Relaxed structures: Fm-3m LuN(100) on P63mc ZnO(10-10)

3 cells of LuN(100) on 2 of ZnO(10-10), with [011] along [1-210]; the film is strained by +4.0% and −3.1% in the plane and −0.1% along its normal. The learned potential PET-MAD placed the film on the substrate, for up to three pairs of terminations. DFT then relaxed up to 6 Å on each side of the interface, with the rest of the substrate held and the rest of the film rigid, and the same atoms of each slab alone.

The interface (30 Lu, 30 N, 32 O and 32 Zn atoms), relaxed in r2SCAN+rVV10:
124
Lattice="3.232 0 0 0 10.4037 0 0 0 57.6" pbc="T T F"
O 1.613 3.217 6.987
O 1.613 8.418 6.987
Zn 1.609 5.027 7.311
Zn 1.609 10.229 7.311
Zn 3.229 2.608 7.789
Zn 3.229 7.809 7.789
O 3.225 0.644 7.915
O 3.225 5.846 7.915
O 3.231 3.235 9.745
O 3.231 8.436 9.745
Zn 3.231 5.194 9.818
Zn 3.231 10.396 9.818
O 1.615 0.644 10.694
Zn 1.615 2.624 10.663
O 1.615 5.846 10.694
Zn 1.615 7.826 10.663
Zn 1.616 0.002 12.548
O 1.616 3.228 12.548
Zn 1.616 5.204 12.548
O 1.616 8.43 12.548
O 0 0.627 13.481
Zn 0 2.603 13.481
O 0 5.829 13.481
Zn 0 7.805 13.481
Zn 0 0.002 15.347
O 0 3.228 15.347
Zn 0 5.204 15.347
O 0 8.43 15.347
O 1.616 0.627 16.28
Zn 1.616 2.603 16.28
O 1.616 5.829 16.28
Zn 1.616 7.805 16.28
Zn 1.616 0.002 18.146
O 1.616 3.228 18.146
Zn 1.616 5.204 18.146
O 1.616 8.43 18.146
O 0 0.627 19.079
Zn 0 2.603 19.079
O 0 5.829 19.079
Zn 0 7.805 19.079
Zn 0 0.002 20.946
O 0 3.228 20.946
Zn 0 5.204 20.946
O 0 8.43 20.946
O 1.616 0.627 21.879
Zn 1.616 2.603 21.879
O 1.616 5.829 21.879
Zn 1.616 7.805 21.879
Zn 1.565 5.175 23.743
O 1.645 8.408 23.738
Zn 1.587 10.384 23.701
O 1.665 3.21 23.786
O 3.204 0.717 24.546
Zn 0.031 7.666 24.614
O 3.175 5.707 24.722
Zn 0.058 2.688 24.779
Zn 3.105 10.314 26.259
O 0.131 8.413 26.39
Zn 3.026 5.238 26.681
O 0.226 3.166 26.784
O 1.472 0.288 27.313
O 1.397 6.107 27.411
Zn 1.783 8.087 27.441
Zn 1.928 2.178 27.552
N 2.158 8.48 29.441
Lu 0.608 10.265 29.381
Lu 0.591 6.6 29.475
N 2.21 1.697 29.56
Lu 0.554 3.389 29.686
N 2.25 4.978 29.752
Lu 2.196 8.496 31.786
N 0.593 10.238 31.775
Lu 2.199 1.551 31.857
N 0.587 3.284 31.913
Lu 2.196 5.068 31.932
N 0.595 6.785 31.862
N 2.204 1.57 34.21
Lu 0.588 3.304 34.21
N 2.204 5.038 34.21
Lu 0.588 6.772 34.21
N 2.204 8.506 34.21
Lu 0.588 10.24 34.21
Lu 2.204 1.57 36.567
N 0.588 3.304 36.567
Lu 2.204 5.038 36.567
N 0.588 6.772 36.567
Lu 2.204 8.506 36.567
N 0.588 10.24 36.567
N 2.204 1.57 38.923
Lu 0.588 3.304 38.923
N 2.204 5.038 38.923
Lu 0.588 6.772 38.923
N 2.204 8.506 38.923
Lu 0.588 10.24 38.923
Lu 2.204 1.57 41.28
N 0.588 3.304 41.28
Lu 2.204 5.038 41.28
N 0.588 6.772 41.28
Lu 2.204 8.506 41.28
N 0.588 10.24 41.28
N 2.204 1.57 43.637
Lu 0.588 3.304 43.637
N 2.204 5.038 43.637
Lu 0.588 6.772 43.637
N 2.204 8.506 43.637
Lu 0.588 10.24 43.637
Lu 2.204 1.57 45.993
N 0.588 3.304 45.993
Lu 2.204 5.038 45.993
N 0.588 6.772 45.993
Lu 2.204 8.506 45.993
N 0.588 10.24 45.993
N 2.204 1.572 48.346
Lu 0.59 3.303 48.327
N 2.204 5.04 48.346
Lu 0.59 6.771 48.327
N 2.204 8.508 48.346
Lu 0.59 10.239 48.327
Lu 2.205 1.57 50.62
N 0.589 3.304 50.62
Lu 2.205 5.038 50.62
N 0.589 6.772 50.62
Lu 2.205 8.506 50.62
N 0.589 10.239 50.62

The strained slab of Fm-3m LuN(100) alone (30 Lu and 30 N atoms), relaxed in r2SCAN+rVV10:
60
Lattice="3.232 0 0 0 10.4037 0 0 0 34.56" pbc="T T F"
N 2.193 1.538 6.782
Lu 0.576 3.27 6.758
N 2.193 5.005 6.782
Lu 0.576 6.738 6.758
N 2.193 8.474 6.782
Lu 0.577 10.206 6.758
Lu 2.192 1.536 9.044
N 0.576 3.271 9.036
Lu 2.192 5.004 9.044
N 0.577 6.739 9.036
Lu 2.192 8.472 9.044
N 0.577 10.207 9.035
N 2.192 1.537 11.389
Lu 0.576 3.271 11.389
N 2.192 5.005 11.389
Lu 0.576 6.739 11.389
N 2.192 8.473 11.389
Lu 0.576 10.207 11.389
Lu 2.192 1.537 13.746
N 0.576 3.271 13.746
Lu 2.192 5.005 13.746
N 0.576 6.739 13.746
Lu 2.192 8.473 13.746
N 0.576 10.207 13.746
N 2.192 1.537 16.102
Lu 0.576 3.271 16.102
N 2.192 5.005 16.102
Lu 0.576 6.739 16.102
N 2.192 8.473 16.102
Lu 0.576 10.207 16.102
Lu 2.192 1.537 18.459
N 0.576 3.271 18.459
Lu 2.192 5.005 18.459
N 0.576 6.739 18.459
Lu 2.192 8.473 18.459
N 0.576 10.207 18.459
N 2.192 1.537 20.816
Lu 0.576 3.271 20.816
N 2.192 5.005 20.816
Lu 0.576 6.739 20.816
N 2.192 8.473 20.816
Lu 0.576 10.207 20.816
Lu 2.192 1.537 23.172
N 0.576 3.271 23.172
Lu 2.192 5.005 23.172
N 0.576 6.739 23.172
Lu 2.192 8.473 23.172
N 0.576 10.207 23.172
N 2.192 1.538 25.525
Lu 0.578 3.27 25.507
N 2.192 5.006 25.525
Lu 0.578 6.738 25.507
N 2.192 8.474 25.525
Lu 0.578 10.206 25.507
Lu 2.194 1.537 27.799
N 0.577 3.271 27.799
Lu 2.194 5.005 27.799
N 0.577 6.738 27.799
Lu 2.194 8.472 27.799
N 0.577 10.206 27.799
